Relaxed crystal structures

Ba(O2)2 (P42/mnm), relaxed in r2SCAN:
{"group": "P4_2/mnm", "cell": {"a": 6.11, "c": 4.481}, "sites": [["Ba", "2a", 0, 0, 0], ["O", "8i", 0.3835, 0.2293, 0]]}

Ba(O2)4 (I4/m), relaxed in r2SCAN:
{"group": "I4/m", "cell": {"a": 6.712, "c": 6.643}, "sites": [["Ba", "2a", 0, 0, 0], ["O", "16i", 0.3327, 0.2396, 0.2053]]}

Ba(O2)2 (I41/amd), relaxed in r2SCAN:
{"group": "I4_1/amd", "origin": 2, "cell": {"a": 9.438, "c": 9.006}, "sites": [["Ba", "4a", 0, 0.75, 0.125], ["O", "16h", 0, 0.0313, 0.0665]]}

BaO6 (P41212), relaxed in r2SCAN:
{"group": "P4_12_12", "cell": {"a": 7.624, "c": 11.567}, "sites": [["Ba", "4a", 0.2742, 0.2742, 0], ["O", "8b", 0.234, 0.4193, 0.224], ["O", "8b", 0.2348, 0.129, 0.2239], ["O", "8b", 0.2197, 0.2743, 0.2885]]}

Ba2(O2)3 (C2/m), relaxed in r2SCAN:
{"group": "C2/m", "cell": {"a": 8.186, "b": 4.163, "c": 7.997, "beta": 107.22}, "sites": [["Ba", "4i", 0.6791, 0, 0.2058], ["O", "4i", 0.938, 0, 0.0504], ["O", "4i", 0.4026, 0, 0.3202], ["O", "4i", 0.3145, 0, 0.4357]]}

Ba(O2)4 (I41/a), relaxed in r2SCAN:
{"group": "I4_1/a", "origin": 2, "cell": {"a": 9.843, "c": 7.228}, "sites": [["Ba", "4a", 0, 0.25, 0.125], ["O", "16f", 0.0277, 0.9781, 0.0784], ["O", "16f", 0.9708, 0.0525, 0.4835]]}

Ba3(O2)4 (C2/m), relaxed in r2SCAN:
{"group": "C2/m", "cell": {"a": 5.35, "b": 5.342, "c": 13.145, "beta": 92.44}, "sites": [["Ba", "2b", 0, 0.5, 0], ["Ba", "4i", 0.0264, 0, 0.2613], ["O", "4i", 0.0055, 0, 0.0563], ["O", "4i", 0.5218, 0, 0.2046], ["O", "4i", 0.5322, 0, 0.3174], ["O", "4i", 0.1142, 0, 0.4986]]}

Ba3(O2)4 (Pmma), relaxed in r2SCAN:
{"group": "Pmma", "cell": {"a": 5.373, "b": 5.332, "c": 13.849}, "sites": [["Ba", "2e", 0.25, 0, 0.1234], ["Ba", "2f", 0.25, 0.5, 0.8763], ["Ba", "2f", 0.25, 0.5, 0.3734], ["O", "2f", 0.25, 0.5, 0.0735], ["O", "2f", 0.25, 0.5, 0.1805], ["O", "2e", 0.25, 0, 0.9322], ["O", "2e", 0.25, 0, 0.825], ["O", "2e", 0.25, 0, 0.3261], ["O", "2e", 0.25, 0, 0.422], ["O", "2f", 0.25, 0.5, 0.6714], ["O", "2f", 0.25, 0.5, 0.5755]]}

Ba3(O2)4 (P21/m), relaxed in r2SCAN:
{"group": "P2_1/m", "cell": {"a": 5.363, "b": 5.34, "c": 13.43, "beta": 96.82}, "sites": [["Ba", "2e", 0.0376, 0.25, 0.1281], ["Ba", "2e", 0.4604, 0.25, 0.8717], ["Ba", "2e", 0.616, 0.25, 0.3882], ["O", "2e", 0.0994, 0.25, 0.3401], ["O", "2e", 0.1301, 0.25, 0.4393], ["O", "2e", 0.368, 0.25, 0.6592], ["O", "2e", 0.522, 0.25, 0.0776], ["O", "2e", 0.5262, 0.25, 0.5898], ["O", "2e", 0.554, 0.25, 0.1887], ["O", "2e", 0.9439, 0.25, 0.8186], ["O", "2e", 0.9777, 0.25, 0.93]]}

Ba3(O2)4 (P-1), relaxed in r2SCAN:
{"group": "P-1", "cell": {"a": 3.78, "b": 3.776, "c": 13.218, "alpha": 93.03, "beta": 96.07, "gamma": 90.04}, "sites": [["Ba", "1e", 0.5, 0.5, 0], ["Ba", "2i", 0.0966, 0.0492, 0.2614], ["O", "2i", 0.0203, 0.0106, 0.0564], ["O", "2i", 0.5749, 0.5366, 0.2047], ["O", "2i", 0.6185, 0.5613, 0.3175], ["O", "2i", 0.1196, 0.8921, 0.4983]]}

Ba3(O2)4 (Pmmm), relaxed in r2SCAN:
{"group": "Pmmm", "cell": {"a": 3.768, "b": 3.801, "c": 13.012}, "sites": [["Ba", "1a", 0, 0, 0], ["Ba", "2t", 0.5, 0.5, 0.2635], ["O", "2p", 0.5, 0.1593, 0.5], ["O", "2q", 0, 0, 0.2061], ["O", "2q", 0, 0, 0.3199], ["O", "2t", 0.5, 0.5, 0.0569]]}

Ba3(O2)4 (I4/mmm), relaxed in r2SCAN:
{"group": "I4/mmm", "cell": {"a": 5.342, "c": 13.977}, "sites": [["Ba", "2a", 0, 0, 0], ["Ba", "4d", 0, 0.5, 0.25], ["O", "8g", 0, 0.5, 0.0475], ["O", "4e", 0, 0, 0.1903], ["O", "4e", 0, 0, 0.2965]]}

Ba3(O2)4 (Fmmm), relaxed in r2SCAN:
{"group": "Fmmm", "cell": {"a": 5.166, "b": 6.682, "c": 21.326}, "sites": [["Ba", "4a", 0, 0, 0], ["Ba", "8i", 0, 0, 0.3156], ["O", "16m", 0, 0.1083, 0.1872], ["O", "16m", 0, 0.101, 0.4469]]}
